Relaxed surfaces of Ni5Mn4Sb4 (P-4m2)

Miller indices refer to the conventional cell with roughly a = 4.2 Å, c = 11.9 Å. A slab's termination, or an adsorbate's site, needn't be the most stable one. Unless it was free, the lattice is the bulk crystal's, which may come from another functional.

A (100) slab (8 Mn, 10 Ni and 8 Sb atoms, net moment 33.9 μB), relaxed in RPBE with the first 13 atoms held:
26
Lattice="4.2449 0 0 0 12.0879 0 0 0 20.6473" pbc="T T F"
Sb 2.122 4.434 5.754
Sb 2.122 10.551 5.77
Mn 2.122 1.524 5.877
Ni 0 5.935 6.028
Mn 2.122 7.345 6.063
Ni 0 12.045 6.112
Ni 2.122 0 8.012
Sb 0 1.586 8.012
Ni 2.122 3.068 8.012
Mn 0 4.565 8.012
Sb 0 7.535 8.012
Ni 2.122 9.02 8.012
Mn 0 10.502 8.012
Ni 0 0.008 10.139
Mn 2.122 1.571 10.087
Sb 2.122 4.552 10.148
Sb 2.122 10.49 10.101
Ni 0 6.044 10.159
Mn 2.122 7.53 10.204
Ni 2.122 2.898 12.133
Ni 2.122 12.073 12.096
Mn 0 4.438 12.158
Ni 2.122 9.107 12.197
Sb 0 7.561 12.329
Mn 0 10.542 12.284
Sb 0 1.448 12.482

A (100) slab (8 Mn, 10 Ni and 8 Sb atoms, net moment 33.9 μB), relaxed in RPBE with the first 13 atoms held:
26
Lattice="4.2449 0 0 0 12.0879 0 0 0 20.6473" pbc="T T F"
Sb 0 1.453 5.663
Sb 0 7.55 5.848
Mn 0 10.528 5.855
Ni 2.122 2.925 5.992
Mn 0 4.456 5.992
Ni 2.122 9.078 5.958
Ni 2.122 12.075 6.014
Ni 0 0 8.012
Mn 2.122 1.586 8.012
Sb 2.122 4.553 8.012
Ni 0 6.044 8.012
Mn 2.122 7.523 8.012
Sb 2.122 10.502 8.012
Sb 0 1.629 10.068
Ni 2.122 3.082 10.124
Mn 0 4.548 10.133
Sb 0 7.573 10.111
Mn 0 10.485 10.129
Ni 2.122 9.071 10.196
Ni 2.122 12.01 10.157
Ni 0 12.078 11.978
Ni 0 5.952 12.088
Mn 2.122 7.35 12.075
Mn 2.122 1.543 12.22
Sb 2.122 4.448 12.384
Sb 2.122 10.59 12.425

A (100) slab with C added as an adsorbate (1 C, 16 Mn, 20 Ni and 16 Sb atoms, net moment 65.3 μB), relaxed in RPBE with the first 26 atoms held:
53
Lattice="8.4898 0 0 0 12.0879 0 0 0 20.6473" pbc="T T F"
Sb 2.122 4.434 5.754
Sb 6.367 4.434 5.754
Sb 2.122 10.551 5.77
Sb 6.367 10.551 5.77
Mn 2.122 1.524 5.877
Mn 6.367 1.524 5.877
Ni 0 5.935 6.028
Ni 4.245 5.935 6.028
Mn 2.122 7.345 6.063
Mn 6.367 7.345 6.063
Ni 0 12.045 6.112
Ni 4.245 12.045 6.112
Ni 2.122 0 8.012
Ni 6.367 0 8.012
Sb 0 1.586 8.012
Sb 4.245 1.586 8.012
Ni 2.122 3.068 8.012
Ni 6.367 3.068 8.012
Mn 0 4.565 8.012
Mn 4.245 4.565 8.012
Sb 0 7.535 8.012
Sb 4.245 7.535 8.012
Ni 2.122 9.02 8.012
Ni 6.367 9.02 8.012
Mn 0 10.502 8.012
Mn 4.245 10.502 8.012
Mn 6.367 1.581 10.098
Sb 2.122 4.552 10.146
Sb 6.367 4.586 10.119
Ni 4.246 6.062 10.132
Ni 8.489 6.062 10.132
Sb 2.122 10.503 10.092
Sb 6.367 10.478 10.115
Ni 4.269 12.074 10.129
Ni 8.465 12.074 10.129
Mn 2.122 1.495 10.19
Mn 2.122 7.495 10.162
Mn 6.367 7.561 10.204
Ni 2.122 2.969 12.142
Ni 6.367 3.006 12.133
Ni 6.367 12.012 12.099
Mn 4.251 4.539 12.166
Mn 8.483 4.539 12.166
Ni 2.122 8.948 12.208
Ni 6.367 9.206 12.241
Sb 4.306 7.567 12.299
Sb 8.428 7.567 12.299
Sb 4.307 1.532 12.395
Sb 8.427 1.532 12.395
Mn 0.196 10.654 12.416
Mn 4.049 10.654 12.416
Ni 2.122 0.386 12.751
C 2.122 10.652 12.936

A (100) slab (16 Mn, 20 Ni and 16 Sb atoms, net moment 67.7 μB), relaxed in RPBE with the first 26 atoms held:
52
Lattice="8.4898 0 0 0 12.0879 0 0 0 20.6473" pbc="T T F"
Sb 2.122 4.434 5.754
Sb 6.367 4.434 5.754
Sb 2.122 10.551 5.77
Sb 6.367 10.551 5.77
Mn 2.122 1.524 5.877
Mn 6.367 1.524 5.877
Ni 0 5.935 6.028
Ni 4.245 5.935 6.028
Mn 2.122 7.345 6.063
Mn 6.367 7.345 6.063
Ni 0 12.045 6.112
Ni 4.245 12.045 6.112
Ni 2.122 0 8.012
Ni 6.367 0 8.012
Sb 0 1.586 8.012
Sb 4.245 1.586 8.012
Ni 2.122 3.068 8.012
Ni 6.367 3.068 8.012
Mn 0 4.565 8.012
Mn 4.245 4.565 8.012
Sb 0 7.535 8.012
Sb 4.245 7.535 8.012
Ni 2.122 9.02 8.012
Ni 6.367 9.02 8.012
Mn 0 10.502 8.012
Mn 4.245 10.502 8.012
Ni 0 0.011 10.146
Ni 4.245 0.011 10.146
Mn 2.122 1.571 10.084
Mn 6.367 1.573 10.082
Sb 2.122 4.549 10.149
Sb 6.367 4.551 10.148
Sb 2.122 10.491 10.1
Sb 6.367 10.491 10.101
Ni 0.001 6.043 10.157
Ni 4.244 6.043 10.157
Mn 2.122 7.534 10.202
Mn 6.367 7.534 10.203
Ni 6.367 -0.001 12.091
Ni 2.122 2.894 12.132
Ni 6.367 2.896 12.13
Ni 2.122 12.082 12.093
Mn 0.001 4.441 12.158
Mn 4.244 4.441 12.158
Ni 2.122 9.102 12.195
Ni 6.367 9.104 12.197
Sb -0.001 7.558 12.321
Sb 4.245 7.558 12.321
Mn -0.001 10.54 12.279
Mn 4.246 10.54 12.279
Sb 0 1.447 12.491
Sb 4.245 1.447 12.491

A (100) slab with O added as an adsorbate (16 Mn, 20 Ni, 1 O and 16 Sb atoms, net moment 66.7 μB), relaxed in RPBE with the first 26 atoms held:
53
Lattice="8.4898 0 0 0 12.0879 0 0 0 20.6473" pbc="T T F"
Sb 2.122 4.434 5.754
Sb 6.367 4.434 5.754
Sb 2.122 10.551 5.77
Sb 6.367 10.551 5.77
Mn 2.122 1.524 5.877
Mn 6.367 1.524 5.877
Ni 0 5.935 6.028
Ni 4.245 5.935 6.028
Mn 2.122 7.345 6.063
Mn 6.367 7.345 6.063
Ni 0 12.045 6.112
Ni 4.245 12.045 6.112
Ni 2.122 0 8.012
Ni 6.367 0 8.012
Sb 0 1.586 8.012
Sb 4.245 1.586 8.012
Ni 2.122 3.068 8.012
Ni 6.367 3.068 8.012
Mn 0 4.565 8.012
Mn 4.245 4.565 8.012
Sb 0 7.535 8.012
Sb 4.245 7.535 8.012
Ni 2.122 9.02 8.012
Ni 6.367 9.02 8.012
Mn 0 10.502 8.012
Mn 4.245 10.502 8.012
Mn 2.123 1.589 10.08
Mn 6.367 1.561 10.114
Sb 2.121 4.558 10.143
Sb 6.366 4.579 10.12
Ni 4.246 6.056 10.135
Ni 8.487 6.056 10.135
Sb 2.122 10.489 10.087
Sb 6.368 10.5 10.11
Mn 2.122 7.508 10.186
Mn 6.366 7.558 10.201
Ni 0.016 12.079 10.194
Ni 4.228 12.078 10.196
Ni 2.121 2.92 12.121
Ni 6.365 3.006 12.12
Ni 2.121 0.224 12.159
Mn 0.007 4.5 12.157
Mn 4.235 4.5 12.157
Ni 2.121 8.915 12.201
Ni 6.367 9.184 12.231
Ni 6.365 11.972 12.151
Sb 4.307 7.54 12.304
Sb 8.425 7.54 12.304
Sb 4.314 1.523 12.442
Sb 8.417 1.523 12.441
Mn 0.178 10.564 12.516
Mn 4.064 10.563 12.516
O 2.12 10.616 13.209

A (100) slab with O added as an adsorbate (16 Mn, 20 Ni, 1 O and 16 Sb atoms, net moment 68 μB), relaxed in RPBE with the first 26 atoms held:
53
Lattice="8.4898 0 0 0 12.0879 0 0 0 20.6473" pbc="T T F"
Sb 0 1.453 5.663
Sb 4.245 1.453 5.663
Sb 0 7.55 5.848
Sb 4.245 7.55 5.848
Mn 0 10.528 5.855
Mn 4.245 10.528 5.855
Ni 2.122 2.925 5.992
Ni 6.367 2.925 5.992
Mn 0 4.456 5.992
Mn 4.245 4.456 5.992
Ni 2.122 9.078 5.958
Ni 6.367 9.078 5.958
Ni 2.122 12.075 6.014
Ni 6.367 12.075 6.014
Ni 0 0 8.012
Ni 4.245 0 8.012
Mn 2.122 1.586 8.012
Mn 6.367 1.586 8.012
Sb 2.122 4.553 8.012
Sb 6.367 4.553 8.012
Ni 0 6.044 8.012
Ni 4.245 6.044 8.012
Mn 2.122 7.523 8.012
Mn 6.367 7.523 8.012
Sb 2.122 10.502 8.012
Sb 6.367 10.502 8.012
Sb 4.25 1.597 9.971
Sb 8.481 1.603 10.124
Mn 0.003 4.541 10.139
Sb 4.245 7.609 10.083
Sb 8.488 7.607 10.086
Mn 0.007 10.566 10.103
Mn 4.236 10.553 10.133
Ni 2.129 3.048 10.16
Ni 6.359 3.057 10.159
Mn 4.243 4.554 10.161
Ni 2.122 9.094 10.151
Ni 6.366 9.102 10.15
Ni 6.354 0.102 10.404
Ni 2.132 0.151 10.433
Ni 8.48 12.01 12.045
Ni 4.247 6.035 12.074
Ni 8.489 6.023 12.07
Mn 2.124 7.452 12.077
Mn 6.365 7.453 12.075
Ni 4.248 11.97 12.103
Sb 2.116 4.558 12.347
Sb 6.375 4.552 12.347
Sb 2.092 10.497 12.402
Sb 6.392 10.487 12.408
Mn 2.541 1.781 12.515
Mn 5.975 1.763 12.496
O 4.26 1.455 13.312

A (100) slab with O added as an adsorbate (16 Mn, 20 Ni, 1 O and 16 Sb atoms, net moment 66.5 μB), relaxed in RPBE with the first 26 atoms held:
53
Lattice="8.4898 0 0 0 12.0879 0 0 0 20.6473" pbc="T T F"
Sb 2.122 4.434 5.754
Sb 6.367 4.434 5.754
Sb 2.122 10.551 5.77
Sb 6.367 10.551 5.77
Mn 2.122 1.524 5.877
Mn 6.367 1.524 5.877
Ni 0 5.935 6.028
Ni 4.245 5.935 6.028
Mn 2.122 7.345 6.063
Mn 6.367 7.345 6.063
Ni 0 12.045 6.112
Ni 4.245 12.045 6.112
Ni 2.122 0 8.012
Ni 6.367 0 8.012
Sb 0 1.586 8.012
Sb 4.245 1.586 8.012
Ni 2.122 3.068 8.012
Ni 6.367 3.068 8.012
Mn 0 4.565 8.012
Mn 4.245 4.565 8.012
Sb 0 7.535 8.012
Sb 4.245 7.535 8.012
Ni 2.122 9.02 8.012
Ni 6.367 9.02 8.012
Mn 0 10.502 8.012
Mn 4.245 10.502 8.012
Ni 4.245 0.012 10.125
Ni 8.485 0.011 10.125
Mn 2.12 1.57 10.096
Mn 6.365 1.598 10.098
Sb 2.121 4.54 10.054
Sb 2.121 10.503 10.089
Sb 6.365 10.499 10.094
Ni 0.005 6.06 10.171
Ni 4.238 6.059 10.17
Mn 2.122 7.546 10.213
Mn 6.366 7.527 10.192
Sb 6.367 4.556 10.28
Ni 2.117 12.077 12.093
Ni 6.363 12.063 12.103
Ni 2.118 2.91 12.16
Ni 6.359 2.88 12.176
Ni 6.364 9.148 12.206
Ni 2.12 9.159 12.2
Sb 4.244 7.633 12.311
Sb 8.486 7.635 12.311
Mn 4.241 10.579 12.295
Mn 8.487 10.58 12.296
Sb 4.241 1.466 12.385
Sb 8.484 1.47 12.381
Mn 0.416 4.802 12.443
Mn 3.838 4.79 12.439
O 2.126 4.526 13.307

A (100) slab (16 Mn, 20 Ni and 16 Sb atoms, net moment 67.7 μB), relaxed in RPBE with the first 26 atoms held:
52
Lattice="8.4898 0 0 0 12.0879 0 0 0 20.6473" pbc="T T F"
Sb 0 1.453 5.663
Sb 4.245 1.453 5.663
Sb 0 7.55 5.848
Sb 4.245 7.55 5.848
Mn 0 10.528 5.855
Mn 4.245 10.528 5.855
Ni 2.122 2.925 5.992
Ni 6.367 2.925 5.992
Mn 0 4.456 5.992
Mn 4.245 4.456 5.992
Ni 2.122 9.078 5.958
Ni 6.367 9.078 5.958
Ni 2.122 12.075 6.014
Ni 6.367 12.075 6.014
Ni 0 0 8.012
Ni 4.245 0 8.012
Mn 2.122 1.586 8.012
Mn 6.367 1.586 8.012
Sb 2.122 4.553 8.012
Sb 6.367 4.553 8.012
Ni 0 6.044 8.012
Ni 4.245 6.044 8.012
Mn 2.122 7.523 8.012
Mn 6.367 7.523 8.012
Sb 2.122 10.502 8.012
Sb 6.367 10.502 8.012
Sb 0 1.628 10.066
Sb 4.245 1.628 10.066
Ni 2.122 3.082 10.123
Ni 6.367 3.082 10.123
Mn 0 4.548 10.133
Mn 4.245 4.548 10.133
Sb 0 7.571 10.112
Sb 4.245 7.572 10.112
Mn 0 10.486 10.127
Mn 4.245 10.486 10.127
Ni 2.122 9.069 10.196
Ni 6.367 9.069 10.196
Ni 2.123 12.008 10.155
Ni 6.367 12.008 10.156
Ni 0 12.078 11.979
Ni 4.245 12.078 11.979
Ni 0 5.949 12.088
Ni 4.245 5.949 12.089
Mn 2.122 7.348 12.075
Mn 6.367 7.348 12.074
Mn 2.122 1.539 12.215
Mn 6.367 1.539 12.216
Sb 2.122 4.444 12.382
Sb 6.367 4.443 12.382
Sb 2.122 10.589 12.422
Sb 6.367 10.589 12.422
